Relaxed structures from a DFT study of Ca on Ga's site next to Li on Ga's site in GaN (P63mc)

They can include metastable forms, forms that only their symmetry keeps from distorting, and reference structures, such as a clean host or a free molecule. Many lattices were held, and may come from another functional. Learned potentials proposed many of the starting structures, and made any amorphous part.

A supercell with the defect (1 Ca, 34 Ga, 1 Li and 36 N atoms, charge -2, net moment 1 μB), relaxed in r2SCAN:
72
Lattice="-7.9599 2.7574 5.1846 7.9599 -2.7574 5.1846 4.7759 8.2721 5.1846" pbc="T T T"
N -0.026 1.881 1.933
Ga -1.581 0.917 2.59
Ga 1.583 0.958 2.563
N 6.445 -1.849 4.528
N -1.583 0.915 4.535
N 1.59 1.169 4.464
N -3.179 3.675 4.534
N -0.031 3.724 4.547
N 3.219 3.699 4.539
N 4.781 0.912 4.554
Ga 4.886 -0.925 5.198
Ga -3.171 1.834 5.224
Ga -0.004 1.871 5.181
Ga 3.191 1.868 5.178
Ga 6.365 1.853 5.189
Ga -1.615 4.614 5.194
Ga 1.606 4.561 5.18
Ga 4.787 4.608 5.183
Ga 3.195 7.346 5.167
N 4.781 -0.92 7.149
N 0.031 1.839 7.138
N 3.19 1.835 7.134
N 6.35 1.842 7.138
N -3.093 1.878 7.114
N 7.962 4.503 7.124
N -4.749 4.599 7.123
N -1.589 4.615 7.144
N 1.594 4.588 7.135
N 4.767 4.579 7.122
N -0.007 7.348 7.143
N 3.131 7.365 7.107
N 6.286 7.401 7.19
Li 7.992 6.421 7.637
Ga 4.732 6.433 7.742
Ga -1.597 0.929 7.752
Ga 1.604 0.891 7.781
Ga 4.777 0.919 7.774
Ga 7.951 0.943 7.777
Ga -3.181 3.638 7.771
Ga -0.005 3.673 7.769
Ga 3.188 3.669 7.778
Ga 6.387 3.705 7.773
Ga 9.535 3.683 7.758
Ga -4.766 6.424 7.775
Ga -1.6 6.443 7.775
Ga 1.581 6.431 7.785
Ga -0.006 9.194 7.815
N 8.321 6.232 9.638
N 4.546 6.317 9.642
N 1.608 0.917 9.744
N 3.155 3.634 9.725
N 9.594 3.618 9.717
N -0.007 3.686 9.722
N 6.356 3.698 9.74
N -1.603 6.438 9.718
N 1.54 6.43 9.725
N -3.173 9.192 9.744
N 0.011 9.188 9.767
Ca 6.468 7.285 10.121
Ga 0.036 1.847 10.365
Ga 3.192 1.816 10.37
Ga 8.013 4.51 10.377
Ga 1.588 4.598 10.368
Ga 4.727 4.584 10.362
Ga 3.142 7.34 10.365
Ga -0.018 7.352 10.419
Ga -1.586 10.11 10.447
N 1.608 4.573 12.319
N 4.771 4.601 12.318
N 3.188 7.347 12.323
N 6.387 7.341 12.413
Ga 4.797 6.45 12.965

A supercell with the defect (1 Ca, 34 Ga, 1 Li and 36 N atoms, charge -2, net moment 1 μB), relaxed in HSE06:
72
Lattice="-7.9599 2.7574 5.1846 7.9599 -2.7574 5.1846 4.7759 8.2721 5.1846" pbc="T T T"
N -0.028 1.882 1.931
Ga -1.58 0.917 2.591
Ga 1.582 0.959 2.561
N 6.443 -1.849 4.528
N -1.58 0.914 4.536
N 1.592 1.173 4.461
N -3.179 3.675 4.533
N -0.03 3.726 4.547
N 3.219 3.701 4.539
N 4.781 0.913 4.554
Ga 4.896 -0.919 5.203
Ga -3.169 1.833 5.225
Ga -0.001 1.873 5.178
Ga 3.191 1.872 5.175
Ga 6.366 1.854 5.187
Ga -1.615 4.612 5.193
Ga 1.607 4.564 5.177
Ga 4.787 4.608 5.183
Ga 3.194 7.346 5.169
N 0.033 1.839 7.137
N 3.19 1.835 7.133
N 6.35 1.84 7.137
N -3.087 1.881 7.112
N 7.961 4.498 7.123
N -4.748 4.6 7.123
N -1.587 4.615 7.144
N 1.594 4.588 7.134
N 4.767 4.578 7.122
N -0.008 7.346 7.146
N 3.129 7.365 7.108
N 4.781 -0.919 7.151
N 6.276 7.406 7.185
Li 7.988 6.424 7.631
Ga -1.597 0.93 7.748
Ga 4.732 6.432 7.741
Ga 1.604 0.893 7.783
Ga 4.777 0.92 7.774
Ga 7.951 0.942 7.775
Ga -3.18 3.637 7.768
Ga -0.005 3.672 7.767
Ga 3.188 3.669 7.777
Ga 6.389 3.704 7.77
Ga 9.535 3.683 7.755
Ga -4.766 6.425 7.773
Ga -1.601 6.442 7.776
Ga 1.581 6.43 7.785
Ga -0.004 9.193 7.82
N 4.548 6.314 9.641
N 1.609 0.918 9.746
N 3.155 3.633 9.724
N 9.592 3.621 9.718
N -0.007 3.685 9.722
N 6.356 3.696 9.741
N 8.317 6.233 9.662
N -1.603 6.438 9.719
N 1.541 6.428 9.724
N -3.175 9.191 9.746
N 0.013 9.187 9.77
Ca 6.459 7.294 10.132
Ga 0.036 1.846 10.363
Ga 3.192 1.817 10.369
Ga 8.01 4.498 10.383
Ga 1.588 4.596 10.366
Ga 4.725 4.583 10.359
Ga -0.017 7.349 10.42
Ga 3.144 7.336 10.362
Ga -1.586 10.111 10.444
N 1.608 4.572 12.318
N 4.772 4.6 12.318
N 3.189 7.346 12.322
N 6.388 7.341 12.425
Ga 4.796 6.449 12.967

A supercell with the defect (1 Ca, 34 Ga, 1 Li and 36 N atoms, charge -2, net moment 1 μB), relaxed in PBEsol:
72
Lattice="-7.9599 2.7574 5.1846 7.9599 -2.7574 5.1846 4.7759 8.2721 5.1846" pbc="T T T"
N -0.023 1.879 1.936
Ga -1.582 0.919 2.588
Ga 1.586 0.956 2.566
N 6.449 -1.847 4.53
N -1.584 0.916 4.537
N 1.589 1.167 4.464
N -3.178 3.675 4.534
N -0.03 3.723 4.548
N 3.219 3.695 4.54
N 4.784 0.911 4.555
Ga 4.861 -0.942 5.185
Ga -3.174 1.835 5.22
Ga -0.004 1.871 5.182
Ga 3.193 1.864 5.177
Ga 6.365 1.85 5.189
Ga -1.611 4.617 5.194
Ga 1.607 4.561 5.181
Ga 4.786 4.605 5.183
Ga 3.191 7.347 5.167
N 4.783 -0.921 7.148
N 0.03 1.839 7.139
N 3.19 1.834 7.134
N 6.35 1.838 7.138
N -3.083 1.886 7.111
N 7.96 4.492 7.119
N -4.748 4.598 7.124
N -1.586 4.615 7.144
N 1.596 4.586 7.137
N 4.769 4.577 7.121
N -0.004 7.347 7.141
N 3.133 7.364 7.108
N 6.285 7.401 7.179
Ga 4.734 6.431 7.74
Li 7.998 6.413 7.659
Ga -1.596 0.928 7.76
Ga 1.604 0.893 7.783
Ga 4.778 0.915 7.772
Ga 7.953 0.942 7.778
Ga -3.178 3.644 7.776
Ga -0.004 3.673 7.771
Ga 3.19 3.668 7.779
Ga 6.386 3.699 7.775
Ga 9.536 3.684 7.765
Ga -4.766 6.424 7.777
Ga -1.596 6.445 7.772
Ga 1.58 6.431 7.782
Ga -0.004 9.193 7.808
N 8.302 6.247 9.622
N 4.539 6.316 9.638
N 1.61 0.922 9.746
N 3.158 3.636 9.725
N 9.596 3.613 9.719
N -0.004 3.686 9.724
N 6.36 3.698 9.74
N -1.603 6.437 9.716
N 1.539 6.43 9.724
N -3.176 9.19 9.745
N 0.011 9.188 9.765
Ca 6.46 7.284 10.138
Ga 0.035 1.849 10.368
Ga 3.194 1.817 10.372
Ga 8.018 4.542 10.362
Ga 1.589 4.598 10.369
Ga 4.733 4.583 10.361
Ga 3.139 7.341 10.366
Ga -0.021 7.351 10.414
Ga -1.589 10.112 10.437
N 1.609 4.573 12.32
N 4.772 4.601 12.318
N 3.186 7.348 12.323
N 6.383 7.343 12.423
Ga 4.795 6.449 12.967

A supercell with the defect (1 Ca, 34 Ga, 1 Li and 36 N atoms, charge -2, net moment 1 μB), relaxed in RPBE:
72
Lattice="-7.9599 2.7574 5.1846 7.9599 -2.7574 5.1846 4.7759 8.2721 5.1846" pbc="T T T"
N -0.023 1.878 1.936
Ga -1.583 0.918 2.589
Ga 1.586 0.951 2.566
N 6.45 -1.848 4.53
N -1.587 0.917 4.538
N 1.587 1.158 4.47
N -3.178 3.673 4.534
N -0.032 3.723 4.549
N 3.22 3.694 4.541
N 4.781 0.91 4.556
Ga 4.865 -0.94 5.185
Ga -3.176 1.833 5.224
Ga -0.006 1.868 5.183
Ga 3.191 1.862 5.18
Ga 6.364 1.851 5.189
Ga -1.613 4.618 5.195
Ga 1.606 4.558 5.182
Ga 4.788 4.607 5.183
Ga 3.194 7.346 5.165
N 4.78 -0.921 7.145
N 0.026 1.837 7.14
N 3.188 1.834 7.136
N 6.351 1.843 7.139
N -3.109 1.872 7.12
N 7.961 4.52 7.129
N -4.749 4.599 7.125
N -1.591 4.613 7.146
N 1.594 4.587 7.138
N 4.769 4.578 7.122
N -0.004 7.35 7.138
N 3.136 7.365 7.107
N 6.308 7.388 7.196
Li 7.993 6.418 7.649
Ga 4.738 6.432 7.741
Ga -1.604 0.928 7.758
Ga 1.601 0.888 7.78
Ga 4.778 0.916 7.772
Ga 7.953 0.942 7.779
Ga -3.183 3.638 7.776
Ga -0.006 3.672 7.771
Ga 3.189 3.669 7.78
Ga 6.389 3.706 7.776
Ga 9.534 3.689 7.763
Ga -4.767 6.425 7.777
Ga -1.597 6.444 7.772
Ga 1.581 6.432 7.783
Ga -0.007 9.195 7.807
N 8.311 6.241 9.598
N 4.547 6.322 9.643
N 1.61 0.916 9.744
N 3.157 3.636 9.727
N 9.598 3.612 9.719
N -0.005 3.686 9.724
N 6.359 3.701 9.741
N -1.601 6.438 9.717
N 1.538 6.433 9.726
N -3.17 9.192 9.744
N 0.009 9.19 9.762
Ca 6.471 7.278 10.121
Ga 0.037 1.848 10.367
Ga 3.194 1.816 10.371
Ga 8.019 4.536 10.362
Ga 1.589 4.6 10.369
Ga 4.732 4.586 10.364
Ga 3.142 7.343 10.367
Ga -0.021 7.356 10.419
Ga -1.584 10.11 10.449
N 1.607 4.577 12.32
N 4.772 4.602 12.32
N 3.187 7.348 12.324
N 6.384 7.342 12.398
Ga 4.799 6.452 12.964

A supercell with the defect (1 Ca, 76 Ga, 1 Li and 78 N atoms, charge -2, net moment 1 μB), relaxed in r2SCAN:
156
Lattice="11.1438 -2.7574 5.1846 -1.592 -8.2721 10.3692 6.3679 -5.5148 -10.3692" pbc="T T T"
N 7.955 -6.438 -8.412
Ga 6.365 -7.359 -7.775
N 6.359 -7.37 -5.823
N 9.547 -7.361 -5.821
N 12.725 -7.338 -5.823
N 4.766 -4.605 -5.821
Ga 6.361 -9.202 -5.18
Ga 7.946 -6.461 -5.177
Ga 4.768 -6.444 -5.179
Ga 11.132 -6.426 -5.185
N 6.379 -9.198 -3.226
N 9.557 -9.193 -3.23
N 12.728 -9.191 -3.227
N 15.918 -9.197 -3.235
N 4.807 -6.438 -3.232
N 7.973 -6.442 -3.226
N 11.143 -6.437 -3.232
N 3.194 -3.656 -3.222
N 6.367 -3.675 -3.233
Ga 4.775 -10.115 -2.602
Ga 7.972 -10.107 -2.574
Ga 11.142 -10.109 -2.56
Ga 14.323 -10.116 -2.592
Ga 6.378 -7.357 -2.593
Ga 9.56 -7.361 -2.575
Ga 12.737 -7.355 -2.589
Ga 15.921 -7.363 -2.588
Ga 4.772 -4.6 -2.598
Ga 7.958 -4.597 -2.596
N 14.329 -10.116 -0.65
N 12.739 -7.351 -0.651
N 6.38 -12.853 -0.647
N 4.789 -10.121 -0.649
N 7.975 -10.103 -0.63
N 11.14 -10.106 -0.619
N 3.266 -7.366 -0.644
N 6.393 -7.354 -0.648
N 9.563 -7.355 -0.63
N 4.781 -4.591 -0.639
N 7.956 -4.59 -0.646
N 11.137 -4.591 -0.644
N 3.193 -1.829 -0.633
Ga 4.786 -11.951 0
Ga 7.975 -11.944 -0.004
Ga 11.152 -11.95 0.04
Ga 14.325 -11.948 0.002
Ga 3.201 -9.201 -0.008
Ga 6.373 -9.192 -0.007
Ga 12.739 -9.193 0.041
Ga 4.819 -6.43 0.003
Ga 7.972 -6.429 -0.004
Ga 11.155 -6.433 -0.004
Ga 14.32 -6.442 0.013
Ga 3.185 -3.669 -0.002
Ga 6.369 -3.667 0
Ga 9.546 -3.677 0.003
Ga 1.611 -0.895 0.005
Ga 9.561 -9.189 0.101
N 7.951 -11.97 1.933
N 11.152 -12.044 1.929
N 3.167 -9.193 1.949
N 6.313 -9.18 1.929
N 12.826 -9.149 1.929
N 7.928 -6.391 1.931
N 11.167 -6.417 1.933
N 9.535 -14.715 1.961
N 4.772 -11.953 1.955
N 14.338 -11.953 1.953
N 9.469 -9.142 2.017
N 1.605 -6.432 1.964
N 4.776 -6.427 1.956
N 3.18 -3.678 1.954
N 6.358 -3.661 1.951
N 9.558 -3.685 1.957
Li 11.176 -10.127 2.454
Ga 6.372 -12.87 2.598
Ga 12.72 -12.859 2.576
Ga 9.578 -12.841 2.581
Ga 4.759 -10.111 2.596
Ga 7.916 -10.117 2.561
Ga 14.316 -10.1 2.577
Ga 3.191 -7.356 2.596
Ga 6.375 -7.353 2.586
Ga 12.734 -7.388 2.582
Ga 9.542 -7.31 2.562
Ga 1.587 -4.595 2.59
Ga 4.775 -4.59 2.591
Ga 7.95 -4.579 2.598
Ga 11.154 -4.601 2.596
Ga 3.181 -1.839 2.594
Ga 6.366 -1.82 2.589
N 14.348 -15.638 4.542
N 6.331 -12.92 4.548
N 12.787 -12.927 4.54
N 11.504 -10.316 4.458
N 7.726 -10.237 4.461
N 1.574 -10.118 4.548
N 4.711 -10.115 4.546
N 3.185 -7.351 4.55
N 6.364 -7.351 4.542
N 9.551 -7.093 4.463
N 1.591 -4.596 4.546
N 4.769 -4.592 4.544
N 7.929 -4.541 4.548
N 11.18 -4.548 4.546
N 9.545 -12.862 4.552
N 12.74 -7.352 4.553
Ca 9.65 -9.252 4.927
Ga 12.755 -14.74 5.182
Ga 4.766 -11.952 5.18
Ga 7.913 -11.973 5.173
Ga 11.197 -12.04 5.19
Ga 3.154 -9.191 5.191
Ga 6.325 -9.207 5.173
Ga 12.845 -9.192 5.193
Ga 1.595 -6.432 5.19
Ga 4.78 -6.432 5.186
Ga 7.956 -6.394 5.173
Ga 11.15 -6.389 5.175
Ga 3.181 -3.681 5.191
Ga 6.348 -3.656 5.192
Ga 9.558 -3.685 5.178
N 12.74 -14.718 7.136
N 7.951 -11.956 7.133
N 11.143 -11.968 7.146
N 3.183 -9.183 7.141
N 6.36 -9.192 7.133
N 1.6 -6.427 7.14
N 4.779 -6.426 7.137
N 7.958 -6.431 7.13
N 11.145 -6.432 7.137
N 9.564 -9.203 7.231
Ga 9.541 -12.868 7.774
Ga 12.733 -12.879 7.782
Ga 1.595 -10.104 7.784
Ga 4.776 -10.107 7.778
Ga 7.973 -10.104 7.767
Ga 11.141 -10.113 7.783
Ga 6.373 -7.355 7.772
Ga 9.55 -7.374 7.767
Ga 0.005 -7.348 7.771
Ga 3.192 -7.347 7.78
N 4.775 -10.104 9.731
N 7.948 -10.119 9.736
N 11.16 -10.119 9.746
N 3.189 -7.351 9.718
N 6.376 -7.355 9.718
N 9.551 -7.348 9.737
Ga 9.549 -9.195 10.344
Ga 11.135 -11.953 10.374
Ga 3.19 -9.177 10.381
Ga 6.37 -9.185 10.375
N 11.15 -11.943 12.324
N 6.385 -9.213 12.325
N 9.559 -9.196 12.309
Ga 7.971 -10.117 12.956
